Relaxed structures from a DFT study of a Si dangling bond (backed by three C) near the interface of SiO2 on the polar faces of 4H-SiC

They can include metastable forms and reference structures, such as a clean host or a free molecule. Learned potentials proposed many of the starting structures, and made any amorphous part.

A reaction's end (C91H8O63Si120), relaxed in r2SCAN:
282
Lattice="11.0972 0 0 -0.4268 11.089 0 -0.8096 0.6209 25.9901" pbc="T T T"
C 4.055 4.635 0.499
C 4.924 1.634 0.643
C 3.164 7.625 0.618
C 7.954 1.04 0.728
C 0.967 5.3 0.719
C 6.152 6.863 0.693
C 8.271 9.026 0.696
C 10.844 0.111 0.754
C 1.88 2.382 0.752
C 10.008 3.051 0.775
C 7.027 3.889 0.769
C 9.178 6.066 0.806
C 0.177 8.288 0.794
C 5.296 9.816 0.777
C 2.311 10.559 0.75
Si 3.619 2.898 1.23
Si 2.748 5.853 1.164
Si 6.59 2.174 1.341
Si 5.733 5.129 1.288
Si 7.848 7.32 1.345
Si 4.871 8.085 1.326
Si 1.89 8.817 1.335
Si 7.027 10.32 1.264
Si 1.453 0.661 1.372
Si 0.6 3.578 1.376
Si 8.732 4.316 1.382
Si -0.231 6.584 1.427
Si 9.978 9.499 1.37
Si 4.026 11.042 1.356
Si 9.627 1.364 1.487
C 2.746 5.843 3.119
C 6.59 2.151 3.228
C 3.615 2.898 3.157
C 5.724 5.111 3.188
C 7.871 7.318 3.227
C 4.873 8.071 3.21
C 1.901 8.805 3.224
C 7.03 10.311 3.184
C 4.029 11.036 3.235
C 1.463 0.668 3.252
C 9.597 1.388 3.322
C 0.614 3.609 3.254
C 8.731 4.356 3.255
C -0.226 6.572 3.28
C 9.996 9.521 3.251
Si 5.305 3.387 3.837
Si 2.336 4.126 3.816
Si 7.434 5.594 3.849
Si 4.444 6.341 3.818
Si 1.493 7.072 3.845
Si 6.587 8.571 3.831
Si 6.167 0.429 3.855
Si 3.18 1.179 3.851
Si 0.206 1.895 3.914
Si 8.294 2.632 3.884
Si 10.441 4.844 3.885
Si 9.578 7.804 3.882
Si 3.602 9.306 3.859
Si 0.615 10.026 3.874
Si 8.722 10.751 3.892
C 6.167 0.418 5.748
C 5.31 3.381 5.738
C 2.34 4.126 5.728
C 7.439 5.596 5.74
C 4.451 6.344 5.723
C 1.49 7.074 5.742
C 6.587 8.566 5.731
C 3.181 1.174 5.754
C 0.198 1.898 5.788
C 8.294 2.632 5.764
C 10.44 4.85 5.764
C 9.582 7.808 5.764
C 3.604 9.305 5.754
C 0.619 10.03 5.768
C 8.721 10.756 5.773
Si 1.479 0.67 6.4
Si 9.576 1.396 6.384
Si 6.583 2.139 6.375
Si 3.61 2.894 6.383
Si 0.637 3.63 6.378
Si 8.725 4.362 6.37
Si 5.727 5.112 6.358
Si 2.76 5.845 6.379
Si -0.219 6.579 6.369
Si 7.862 7.328 6.36
Si 4.882 8.068 6.368
Si 1.905 8.799 6.386
Si 10.008 9.533 6.396
Si 7.013 10.279 6.392
Si 4.034 11.027 6.387
C 8.729 4.361 8.247
C 5.725 5.115 8.242
C -0.214 6.585 8.245
C 7.861 7.335 8.236
C 1.478 0.673 8.29
C 9.576 1.395 8.256
C 6.58 2.13 8.258
C 3.612 2.889 8.283
C 0.643 3.631 8.257
C 2.758 5.845 8.278
C 4.885 8.067 8.264
C 1.906 8.8 8.277
C 10.01 9.539 8.28
C 7.013 10.283 8.284
C 4.033 11.024 8.284
Si 6.991 3.862 8.839
Si 9.161 6.118 8.829
Si 7.873 0.921 8.917
Si 4.881 1.655 8.94
Si 1.909 2.405 8.925
Si 10.038 3.11 8.852
Si 4.032 4.612 8.919
Si 1.052 5.35 8.911
Si 6.163 6.835 8.89
Si 3.187 7.57 8.917
Si 0.197 8.305 8.903
Si 8.296 9.05 8.904
Si 5.307 9.788 8.922
Si 2.331 10.526 8.917
Si -0.665 11.27 8.91
C 10.05 3.1 10.713
C 6.984 3.853 10.691
C 9.161 6.124 10.678
C 7.878 0.927 10.827
C 1.907 2.414 10.832
C 4.037 4.613 10.827
C 1.051 5.349 10.82
C 6.165 6.834 10.788
C 3.192 7.573 10.825
C 0.193 8.301 10.794
C 8.296 9.05 10.799
C 5.309 9.788 10.828
C 2.328 10.528 10.805
C -0.668 11.279 10.801
C 4.88 1.655 10.87
Si 8.732 4.359 11.11
Si 1.473 0.679 11.416
Si 5.77 5.096 11.397
Si -0.258 6.566 11.403
Si 7.881 7.304 11.395
Si 1.895 8.805 11.427
Si 10.013 9.548 11.404
Si 7.021 10.284 11.445
Si 9.587 1.431 11.459
Si 6.606 2.168 11.457
Si 3.6 2.904 11.507
Si 0.604 3.628 11.46
Si 2.764 5.849 11.46
Si 4.901 8.065 11.468
Si 4.021 11.003 11.485
C 8.738 4.343 12.833
C 1.479 0.682 13.27
C 5.815 5.084 13.279
C -0.285 6.54 13.305
C 7.901 7.276 13.291
C 1.876 8.804 13.305
C 10.016 9.564 13.274
C 7.022 10.284 13.334
C 9.586 1.459 13.435
C 6.621 2.181 13.391
C 0.566 3.635 13.409
C 2.784 5.864 13.367
C 4.919 8.059 13.412
C 4.021 10.985 13.41
C 3.583 2.923 13.473
Si 7.637 5.442 13.809
Si 8.36 2.883 13.894
Si 10.196 4.797 13.86
Si 4.554 6.303 13.932
Si 1.42 7.078 13.905
Si 9.596 7.821 13.856
Si 0.615 10.056 13.901
Si 8.731 10.785 13.941
Si 6.172 0.431 13.97
Si 3.16 1.147 13.982
Si 0.229 1.885 14.002
Si 5.348 3.415 13.972
Si 2.247 4.199 14.047
Si 6.662 8.531 13.971
Si 3.557 9.222 14.038
C 8.72 4.412 15.158
H 1.259 7.15 15.352
O 9.538 7.949 15.489
O 0.654 10.231 15.549
O 6.071 0.435 15.589
O 2.958 1.015 15.615
O 0.452 1.701 15.641
O 5.515 3.627 15.607
O 4.793 6.168 15.565
O 6.986 8.565 15.607
O 8.729 10.522 15.572
O 2.003 4.487 15.666
O 3.333 8.945 15.658
Si 8.485 9.012 16.137
Si 1.502 0.577 16.229
H 8.705 4.446 16.244
Si 5.192 4.918 16.531
Si 6.268 0.735 17.148
Si 2.405 5.14 17.099
O 2.436 6.756 17.108
Si 3.077 8.251 17.114
O 7.552 1.709 17.3
O 3.886 4.582 17.426
O 6.287 5.276 17.662
O 8.752 8.958 17.707
O 1.626 0.443 17.843
O 4.957 1.483 17.756
O 4.534 8.175 17.801
O 6.09 10.389 17.871
O 10.036 1.462 18.073
O 2.084 9.123 18.056
O 1.506 4.581 18.327
Si 8.618 2.129 18.432
H -0.281 1.787 18.533
O 8.758 3.752 18.522
Si 5.582 9.055 18.643
O 8.962 6.469 18.68
Si 8.394 7.973 18.93
Si 1.476 10.336 18.937
O 6.781 8.047 19.048
Si 4.585 2.221 19.153
O 3.014 2.602 19.27
Si 5.9 5.05 19.261
O 5.494 3.501 19.444
Si 8.723 5.068 19.472
Si 1.91 3.709 19.644
H 4.861 5.956 19.737
O 0.061 10.035 19.653
O 8.042 1.503 19.821
O 4.862 9.553 19.989
O 7.255 5.226 20.134
O 0.539 2.979 20.159
O 2.509 10.67 20.163
O 4.97 1.163 20.302
O 9.06 8.562 20.267
O 9.828 4.861 20.63
Si 4.061 10.763 20.674
Si 10.078 9.69 20.806
O 2.438 4.654 20.875
Si 8.631 1.168 21.284
Si -0.503 3.588 21.279
O 9.209 10.979 21.265
O 9.543 2.454 21.702
O 1.042 6.698 21.746
O -0.243 9.034 22.071
Si 1.652 5.253 22.17
O 4.514 10.664 22.228
O 7.346 0.936 22.253
O 0.427 4.197 22.476
Si 0.187 7.643 22.75
Si 5.607 11.518 23.085
O 9.961 6.796 23.195
O 2.528 5.519 23.503
O 5.203 1.566 23.842
O 1.139 7.922 24.036
O 8.832 4.46 24.09
O 4.096 3.701 24.217
O 9.76 2.034 24.307
O 5.075 5.99 24.306
O 3.932 8.182 24.262
O 6.675 8.243 24.272
O 2.382 10.119 24.328
O 8.696 10.38 24.323
O 6.141 10.643 24.32
O -0.01 11.233 24.325
O 2.605 1.588 24.363
Si 9.586 5.879 24.466
Si 3.673 5.178 24.605
Si 4.058 2.208 24.753
Si 5.316 7.513 24.815
Si 2.437 8.563 24.76
Si 7.309 9.668 24.835
Si 1.49 11.319 24.899
Si 9.624 11.627 24.881
Si 8.794 3.123 25.039
O 7.442 2.14 25.318
O -0.096 5.667 25.277
O 8.544 6.765 25.347
H 0.99 3.014 25.647
H 6.25 4.497 25.665
H -0.651 8.863 25.689
H 4.453 10.447 25.675

A reaction's end (C91H8O63Si120), relaxed in r2SCAN:
282
Lattice="11.0972 0 0 -0.4268 11.089 0 -0.8096 0.6209 25.9901" pbc="T T T"
C 4.067 4.637 0.487
C 4.939 1.637 0.644
C 3.179 7.628 0.612
C 7.97 1.042 0.73
C 0.983 5.303 0.72
C 6.167 6.864 0.688
C 8.284 9.03 0.691
C 10.859 0.115 0.752
C 1.895 2.385 0.753
C 10.023 3.053 0.775
C 7.044 3.892 0.768
C 9.195 6.068 0.807
C 0.193 8.291 0.794
C 5.314 9.819 0.778
C 2.326 10.563 0.751
Si 3.635 2.903 1.227
Si 2.765 5.856 1.161
Si 6.606 2.178 1.341
Si 5.748 5.131 1.281
Si 7.864 7.323 1.343
Si 4.888 8.087 1.323
Si 1.906 8.82 1.334
Si 7.044 10.323 1.266
Si 1.468 0.664 1.371
Si 0.615 3.582 1.376
Si 8.749 4.319 1.383
Si -0.214 6.588 1.428
Si 9.992 9.502 1.367
Si 4.044 11.045 1.357
Si 9.643 1.368 1.488
C 2.768 5.847 3.118
C 6.611 2.155 3.23
C 3.635 2.904 3.156
C 5.745 5.115 3.185
C 7.891 7.322 3.227
C 4.895 8.074 3.209
C 1.921 8.808 3.223
C 7.05 10.316 3.188
C 4.051 11.04 3.236
C 1.482 0.672 3.252
C 9.617 1.393 3.324
C 0.633 3.614 3.255
C 8.751 4.36 3.257
C -0.206 6.576 3.282
C 10.014 9.525 3.251
Si 3.2 1.182 3.848
Si 5.328 3.392 3.837
Si 2.355 4.13 3.815
Si 4.468 6.343 3.818
Si 1.513 7.076 3.844
Si 6.61 8.574 3.833
Si 6.189 0.435 3.859
Si 0.225 1.9 3.915
Si 8.315 2.638 3.889
Si 10.46 4.849 3.889
Si 7.455 5.598 3.851
Si 9.598 7.809 3.883
Si 3.624 9.31 3.857
Si 0.635 10.03 3.871
Si 8.743 10.757 3.895
C 5.337 3.387 5.739
C 2.361 4.131 5.728
C 7.466 5.602 5.746
C 4.48 6.346 5.726
C 1.513 7.078 5.742
C 6.616 8.57 5.737
C 6.194 0.427 5.755
C 3.204 1.177 5.75
C 0.221 1.904 5.79
C 8.32 2.641 5.772
C 10.463 4.857 5.769
C 9.606 7.814 5.768
C 3.631 9.308 5.752
C 0.642 10.034 5.766
C 8.747 10.765 5.778
Si 1.502 0.673 6.396
Si 9.601 1.407 6.394
Si 6.611 2.15 6.386
Si 3.635 2.898 6.375
Si 0.657 3.634 6.383
Si 8.75 4.369 6.383
Si 5.758 5.114 6.368
Si 2.786 5.849 6.373
Si -0.198 6.585 6.374
Si 7.891 7.331 6.371
Si 4.91 8.072 6.368
Si 1.931 8.804 6.379
Si 10.031 9.54 6.398
Si 7.04 10.286 6.398
Si 4.06 11.032 6.383
C 1.502 0.675 8.284
C 9.603 1.409 8.269
C 6.615 2.147 8.274
C 3.64 2.893 8.268
C 0.663 3.635 8.264
C 8.761 4.371 8.264
C 5.765 5.115 8.259
C 2.789 5.851 8.27
C -0.191 6.593 8.257
C 7.896 7.336 8.253
C 4.918 8.072 8.264
C 1.935 8.806 8.27
C 10.034 9.549 8.283
C 7.045 10.289 8.29
C 4.062 11.029 8.278
Si 7.903 0.929 8.93
Si 4.912 1.663 8.929
Si 1.939 2.405 8.91
Si 10.054 3.125 8.885
Si 7.043 3.873 8.886
Si 4.064 4.612 8.904
Si 1.083 5.356 8.899
Si 9.189 6.113 8.865
Si 6.196 6.84 8.901
Si 3.22 7.577 8.902
Si 0.225 8.319 8.892
Si 8.323 9.052 8.917
Si 5.339 9.796 8.919
Si 2.359 10.534 8.905
Si -0.643 11.281 8.917
C 9.199 6.121 10.735
C 7.907 0.934 10.835
C 4.909 1.661 10.841
C 1.945 2.408 10.8
C 10.072 3.119 10.758
C 7.053 3.871 10.757
C 4.073 4.608 10.806
C 1.091 5.357 10.808
C 6.2 6.841 10.796
C 3.228 7.582 10.815
C 0.229 8.324 10.782
C 8.325 9.047 10.814
C 5.342 9.799 10.821
C 2.358 10.538 10.8
C -0.648 11.292 10.809
Si 8.792 4.373 11.288
Si 1.495 0.688 11.409
Si 0.658 3.617 11.437
Si 5.797 5.105 11.409
Si 2.812 5.845 11.406
Si -0.205 6.594 11.372
Si 7.909 7.302 11.444
Si 1.932 8.821 11.389
Si 10.035 9.562 11.41
Si 9.603 1.444 11.5
Si 6.625 2.167 11.469
Si 3.634 2.895 11.486
Si 4.943 8.08 11.463
Si 7.054 10.293 11.454
Si 4.057 11.018 11.469
C 8.869 4.392 13.058
C 1.501 0.684 13.259
C 0.671 3.617 13.334
C 5.809 5.101 13.254
C -0.182 6.601 13.307
C 7.928 7.261 13.34
C 1.926 8.823 13.328
C 10.041 9.565 13.279
C 7.051 10.292 13.339
C 6.612 2.165 13.361
C 3.628 2.912 13.419
C 2.84 5.864 13.361
C 4.955 8.086 13.4
C 4.043 10.998 13.383
C 9.592 1.475 13.473
Si 1.524 7.088 13.626
Si 6.19 0.445 13.945
Si 10.452 4.84 13.894
Si 4.617 6.332 13.912
Si 9.62 7.831 13.88
Si 0.623 10.077 13.9
Si 3.187 1.16 13.963
Si 0.246 1.898 13.992
Si 8.275 2.902 14.024
Si 5.378 3.435 14
Si 2.32 4.152 14.003
Si 7.588 5.378 13.965
Si 6.705 8.541 13.977
Si 3.624 9.266 14.028
Si 8.755 10.802 13.957
C 7.869 4.153 15.31
H -0.596 4.924 15.36
O 4.845 6.256 15.542
O 9.583 7.965 15.512
O 0.679 10.242 15.542
O 6.054 0.45 15.56
O 2.981 1.024 15.596
O 0.485 1.722 15.631
O 5.138 3.645 15.632
O 2.074 4.426 15.616
O 7.006 8.574 15.614
O 3.37 9.063 15.648
O 8.757 10.52 15.586
Si 1.527 0.595 16.219
Si 8.502 9.014 16.151
H 7.532 4.035 16.321
Si 5.113 4.992 16.536
O 2.226 6.856 16.696
Si 2.312 5.241 16.995
Si 2.993 8.28 17.028
Si 6.21 0.7 17.13
O 7.504 1.645 17.326
O 3.801 4.888 17.487
O 4.902 1.455 17.735
O 6.225 5.278 17.676
O 8.719 8.955 17.727
O 1.624 0.434 17.832
O 4.398 8.09 17.807
O 5.97 10.32 17.801
O 1.998 9.09 18.018
O 10.005 1.451 18.063
O 1.42 4.719 18.25
Si 8.582 2.106 18.428
H -0.314 1.831 18.483
O 8.709 3.727 18.531
Si 5.477 9.002 18.603
O 8.891 6.462 18.685
Si 8.32 7.962 18.933
Si 1.413 10.307 18.918
O 6.7 8.024 19.009
Si 4.496 2.227 19.1
O 2.936 2.678 19.111
Si 5.837 5.044 19.27
O 5.414 3.493 19.407
Si 1.855 3.795 19.535
Si 8.663 5.052 19.464
O -0.013 10.004 19.609
O 8.018 1.475 19.821
H 4.825 5.953 19.793
O 4.787 9.551 19.947
O 0.498 3.049 20.063
O 7.198 5.192 20.138
O 2.432 10.614 20.163
O 4.816 1.181 20.281
O 8.97 8.559 20.279
O 9.772 4.875 20.627
Si 3.992 10.755 20.651
O 2.417 4.688 20.791
Si 10.026 9.668 20.79
Si -0.521 3.606 21.231
Si 8.625 1.164 21.278
O 9.191 10.968 21.275
O 9.557 2.445 21.67
O 1.049 6.706 21.727
O -0.263 9.018 22.04
Si 1.659 5.253 22.121
O 4.508 10.668 22.19
O 7.337 0.95 22.252
O 0.436 4.195 22.42
Si 0.194 7.644 22.735
Si 5.599 11.508 23.065
O 9.979 6.79 23.193
O 2.548 5.492 23.455
O 5.198 1.543 23.844
O 1.156 7.934 24.013
O 8.849 4.461 24.09
O 4.125 3.699 24.217
O 9.774 2.035 24.301
O 5.082 5.993 24.294
O 3.946 8.188 24.257
O 6.694 8.234 24.273
O 2.4 10.129 24.327
O 8.702 10.387 24.321
O 6.14 10.623 24.292
O 0.002 11.227 24.328
O 2.607 1.6 24.37
Si 9.604 5.878 24.466
Si 3.682 5.176 24.582
Si 4.068 2.207 24.754
Si 5.329 7.513 24.81
Si 2.451 8.57 24.751
Si 7.316 9.668 24.827
Si 1.501 11.324 24.9
Si 9.635 11.629 24.878
Si 8.809 3.123 25.037
O 7.457 2.138 25.318
O -0.075 5.67 25.276
O 8.565 6.765 25.349
H 1.004 3.018 25.648
H 6.267 4.498 25.663
H -0.636 8.865 25.688
H 4.474 10.453 25.676

A reaction's end (C91H8O63Si120), relaxed in r2SCAN:
282
Lattice="11.0972 0 0 -0.4268 11.089 0 -0.8096 0.6209 25.9901" pbc="T T T"
C 4.064 4.633 0.497
C 4.935 1.633 0.64
C 3.174 7.623 0.619
C 7.964 1.039 0.728
C 0.976 5.299 0.72
C 6.161 6.861 0.692
C 8.279 9.025 0.692
C 10.854 0.109 0.754
C 1.889 2.38 0.751
C 10.017 3.049 0.776
C 7.037 3.887 0.769
C 9.187 6.065 0.807
C 0.187 8.287 0.794
C 5.307 9.814 0.775
C 2.321 10.558 0.75
Si 3.629 2.897 1.226
Si 2.758 5.851 1.162
Si 6.599 2.173 1.339
Si 5.742 5.128 1.285
Si 7.857 7.319 1.343
Si 4.881 8.083 1.324
Si 1.899 8.816 1.334
Si 7.037 10.319 1.262
Si 1.463 0.659 1.37
Si 0.609 3.577 1.375
Si 8.742 4.315 1.381
Si -0.221 6.583 1.427
Si 9.986 9.497 1.368
Si 4.037 11.041 1.354
Si 9.637 1.363 1.486
C 2.756 5.841 3.119
C 6.599 2.149 3.228
C 3.625 2.896 3.156
C 5.733 5.109 3.187
C 7.88 7.317 3.227
C 4.883 8.07 3.209
C 1.91 8.803 3.224
C 7.039 10.31 3.184
C 4.039 11.034 3.234
C 1.473 0.666 3.252
C 9.607 1.386 3.322
C 0.623 3.607 3.255
C 8.741 4.354 3.255
C -0.216 6.57 3.281
C 10.004 9.519 3.251
Si 3.189 1.176 3.849
Si 5.315 3.385 3.836
Si 2.345 4.123 3.814
Si 7.443 5.592 3.847
Si 4.454 6.339 3.816
Si 1.502 7.07 3.844
Si 6.596 8.569 3.829
Si 6.176 0.427 3.854
Si 0.215 1.893 3.913
Si 8.303 2.63 3.883
Si 10.45 4.842 3.885
Si 9.587 7.802 3.881
Si 3.612 9.305 3.857
Si 0.624 10.024 3.872
Si 8.731 10.749 3.891
C 6.176 0.416 5.748
C 5.319 3.379 5.738
C 2.349 4.123 5.728
C 7.449 5.594 5.741
C 4.461 6.341 5.722
C 1.5 7.072 5.741
C 6.596 8.564 5.731
C 3.189 1.171 5.753
C 0.206 1.895 5.789
C 8.303 2.63 5.765
C 10.449 4.848 5.765
C 9.591 7.806 5.766
C 3.614 9.302 5.753
C 0.627 10.028 5.769
C 8.73 10.754 5.774
Si 1.487 0.667 6.4
Si 9.585 1.395 6.384
Si 6.592 2.137 6.375
Si 3.618 2.89 6.382
Si 0.646 3.626 6.377
Si 8.734 4.359 6.369
Si 5.737 5.109 6.358
Si 2.77 5.842 6.376
Si -0.209 6.577 6.367
Si 7.87 7.326 6.359
Si 4.891 8.065 6.367
Si 1.915 8.797 6.384
Si 10.016 9.531 6.394
Si 7.021 10.277 6.392
Si 4.043 11.025 6.385
C 8.739 4.357 8.248
C 5.736 5.111 8.242
C -0.204 6.583 8.248
C 7.869 7.334 8.237
C 1.484 0.671 8.291
C 9.584 1.393 8.26
C 6.589 2.129 8.26
C 3.619 2.885 8.282
C 0.65 3.627 8.258
C 2.769 5.841 8.275
C 4.894 8.064 8.264
C 1.916 8.799 8.275
C 10.017 9.537 8.28
C 7.022 10.28 8.286
C 4.042 11.021 8.282
Si 7.002 3.86 8.842
Si 9.166 6.113 8.823
Si 7.88 0.919 8.918
Si 4.889 1.652 8.938
Si 1.916 2.401 8.927
Si 10.046 3.108 8.855
Si 4.043 4.607 8.918
Si 1.068 5.343 8.902
Si 6.171 6.831 8.891
Si 3.196 7.566 8.918
Si 0.208 8.311 8.892
Si 8.303 9.047 8.906
Si 5.315 9.784 8.922
Si 2.339 10.526 8.916
Si -0.658 11.267 8.913
C 10.058 3.096 10.721
C 6.999 3.853 10.697
C 9.185 6.126 10.677
C 7.883 0.924 10.83
C 1.911 2.411 10.837
C 4.048 4.608 10.819
C 1.076 5.337 10.819
C 6.176 6.829 10.791
C 3.202 7.568 10.822
C 0.211 8.318 10.789
C 8.302 9.048 10.806
C 5.315 9.785 10.827
C 2.334 10.529 10.799
C -0.663 11.273 10.808
C 4.886 1.652 10.865
Si 8.745 4.353 11.125
Si -0.182 6.59 11.32
Si 1.48 0.673 11.419
Si 5.776 5.091 11.398
Si 7.885 7.307 11.401
Si 1.917 8.8 11.443
Si 10.016 9.546 11.417
Si 7.021 10.282 11.45
Si 9.591 1.424 11.462
Si 6.608 2.164 11.456
Si 3.608 2.903 11.503
Si 0.608 3.621 11.472
Si 2.783 5.85 11.48
Si 4.905 8.061 11.471
Si 4.025 11 11.481
H 9.84 6.18 12.641
C 8.745 4.33 12.859
C 1.476 0.67 13.276
C 5.815 5.075 13.28
C -0.407 6.493 13.322
C 7.89 7.276 13.315
C 1.879 8.791 13.294
C 10.018 9.557 13.294
C 7.018 10.279 13.338
C 9.582 1.449 13.441
C 6.61 2.171 13.391
C 0.57 3.618 13.434
C 2.788 5.851 13.358
C 4.911 8.054 13.41
C 4.018 10.98 13.402
C 3.583 2.914 13.461
Si 7.623 5.427 13.827
Si 8.334 2.855 13.893
Si 4.543 6.294 13.928
Si 9.567 7.851 13.925
Si 0.633 10.031 13.907
Si 8.723 10.78 13.95
Si 6.16 0.423 13.973
Si 3.163 1.145 13.97
Si 0.23 1.861 14.007
Si 5.337 3.41 13.975
Si 10.186 4.714 13.957
Si 6.641 8.531 13.982
Si 3.545 9.217 14.031
Si 2.261 4.198 14.054
Si 1.442 7.082 14.139
C 8.685 4.363 15.191
O 9.498 7.97 15.545
O 6.049 0.437 15.589
O 2.957 1.031 15.603
O 5.487 3.628 15.609
O 4.797 6.172 15.559
O 6.955 8.588 15.619
O 0.672 10.215 15.552
O 8.712 10.541 15.586
O 0.424 1.657 15.668
O 2.03 4.419 15.679
O 3.336 8.97 15.657
Si 1.533 0.548 16.237
Si 8.442 9.041 16.175
H 8.646 4.39 16.276
Si 5.174 4.925 16.535
H 10.389 1.749 17.103
Si 2.384 5.142 17.095
O 2.403 6.756 17.061
Si 3.047 8.246 17.098
Si 6.201 0.745 17.154
O 7.428 1.782 17.326
O 3.874 4.61 17.441
O 4.864 1.456 17.748
O 6.276 5.278 17.66
O 8.705 8.998 17.742
O 4.506 8.165 17.79
O 1.217 11.513 17.839
O 6.047 10.398 17.87
O 9.996 1.529 17.959
O 2.071 9.109 18.065
O 1.483 4.592 18.325
Si 8.588 2.157 18.389
O 8.712 3.781 18.519
Si 5.54 9.056 18.638
O 8.926 6.498 18.706
Si 1.459 10.323 18.944
Si 8.356 7.999 18.962
Si 4.538 2.217 19.147
O 6.742 8.06 19.061
O 2.977 2.61 19.275
Si 5.872 5.037 19.256
O 5.48 3.48 19.414
Si 8.689 5.086 19.485
Si 1.868 3.714 19.646
O 0.038 10.011 19.64
H 4.823 5.933 19.73
O 8.142 1.458 19.781
O 4.816 9.549 19.982
O 7.216 5.229 20.142
O 0.514 3.007 20.193
O 2.476 10.667 20.182
O 4.944 1.162 20.294
O 9.015 8.596 20.299
O 9.792 4.882 20.641
Si 4.032 10.764 20.676
Si 10.074 9.698 20.819
O 2.425 4.659 20.873
Si 8.659 1.177 21.279
Si -0.527 3.615 21.291
O 9.248 11 21.313
O 9.509 2.489 21.727
O 1.052 6.711 21.749
O -0.237 9.036 22.073
O 7.342 0.936 22.212
Si 1.647 5.257 22.17
O 4.509 10.668 22.225
O 0.402 4.232 22.492
Si 0.193 7.647 22.753
Si 5.616 11.521 23.065
O 9.967 6.802 23.199
O 2.531 5.517 23.503
O 5.22 1.568 23.835
O 1.142 7.924 24.043
O 8.837 4.462 24.094
O 4.106 3.701 24.217
O 9.773 2.033 24.311
O 5.083 5.988 24.305
O 3.939 8.18 24.262
O 6.682 8.243 24.272
O 2.395 10.118 24.329
O 8.709 10.378 24.325
O 6.158 10.647 24.3
O 0.002 11.233 24.327
O 2.619 1.586 24.363
Si 9.595 5.879 24.465
Si 3.679 5.178 24.599
Si 4.073 2.206 24.747
Si 5.324 7.511 24.813
Si 2.445 8.562 24.759
Si 7.317 9.669 24.828
Si 1.502 11.318 24.898
Si 9.636 11.626 24.879
Si 8.803 3.122 25.038
O 7.451 2.139 25.319
O -0.088 5.665 25.279
O 8.554 6.765 25.349
H 0.998 3.013 25.646
H 6.259 4.496 25.664
H -0.642 8.86 25.689
H 4.465 10.446 25.672
